Relaxed structures: In0.3125Ga0.6875As0.0625Sb0.9375/AlSb on GaSb(001)

Each layer is strained to the substrate's lattice, and an alloy is one quasirandom cell.

A superlattice of the two layers (Al24AsGa15In9Sb47), relaxed in r2SCAN:
96
Lattice="8.6394 0 0 0 8.6394 0 0 0 37.5998" pbc="T T T"
In 0.019 4.339 0.734
Ga 4.279 4.342 0.743
Ga 0.034 8.619 0.69
Ga 4.271 8.623 0.755
Sb 6.502 8.635 2.162
Sb 6.381 4.319 2.293
Sb 2.121 8.559 2.322
Sb 2.235 4.418 2.4
In 6.494 2.111 3.946
In 6.49 6.524 3.95
In 2.138 2.155 3.999
Ga 2.136 6.502 4.002
Sb 4.248 6.567 5.57
Sb 4.34 2.08 5.66
Sb 8.612 2.191 5.74
Sb 0.054 6.463 5.653
Ga 0.008 8.628 7.179
Ga 4.312 8.619 7.178
In 4.411 4.348 7.254
Ga 8.562 4.345 7.282
Sb 2.173 8.637 8.7
Sb 6.47 8.621 8.682
Sb 2.083 4.324 8.801
As 6.574 4.332 8.785
Ga 2.168 2.13 10.248
Ga 6.493 2.224 10.168
Ga 6.496 6.408 10.168
Ga 2.17 6.51 10.254
Sb 0.002 2.08 11.721
Sb 4.35 6.46 11.736
Sb 8.63 6.557 11.704
Sb 4.333 2.18 11.754
In 0.031 4.33 13.34
Ga 4.304 4.333 13.303
Ga 4.334 8.627 13.262
Ga 8.636 8.626 13.302
Sb 2.177 8.555 14.824
Sb 6.474 8.637 14.794
Sb 6.383 4.313 14.882
Sb 2.269 4.401 14.967
In 2.19 2.118 16.537
Ga 2.195 6.516 16.524
In 6.456 2.129 16.563
In 6.462 6.502 16.558
Sb 0.106 6.487 18.151
Sb 4.228 6.508 18.206
Sb 4.314 2.135 18.312
Sb 0.012 2.154 18.256
Al 0.028 4.346 19.735
Al 0.025 8.614 19.748
Al 4.297 4.346 19.752
Al 4.301 8.614 19.807
Sb 2.157 4.325 21.321
Sb 6.486 4.347 21.269
Sb 2.146 8.633 21.343
Sb 6.497 8.612 21.295
Al 6.484 2.166 22.809
Al 2.155 2.165 22.864
Al 2.155 6.473 22.876
Al 6.484 6.473 22.861
Sb 4.333 2.161 24.383
Sb 8.625 2.162 24.389
Sb 4.323 6.477 24.406
Sb 8.635 6.475 24.412
Al 4.322 0.004 25.941
Al 8.634 0.004 25.942
Al 4.322 4.313 25.943
Al 8.634 4.313 25.944
Sb 2.157 0.002 27.487
Sb 6.479 0 27.491
Sb 2.155 4.316 27.484
Sb 6.48 4.317 27.488
Al 2.151 2.162 29.034
Al 6.482 2.162 29.032
Al 2.151 6.476 29.033
Al 6.481 6.476 29.031
Sb 4.318 2.17 30.563
Sb 8.633 2.161 30.587
Sb 4.319 6.468 30.568
Sb 8.632 6.477 30.592
Al 4.321 0.003 32.084
Al 8.627 0.003 32.136
Al 4.322 4.315 32.128
Al 8.626 4.316 32.144
Sb 2.181 0.002 33.635
Sb 6.446 0.012 33.663
Sb 2.162 4.317 33.671
Sb 6.465 4.308 33.703
Al 2.178 2.144 35.199
Al 2.18 6.494 35.189
Al 6.444 6.498 35.212
Al 6.443 2.142 35.26
Sb 0.021 2.082 36.715
Sb 0.003 6.557 36.674
Sb 4.277 2.159 36.829
Sb 4.3 6.486 36.788
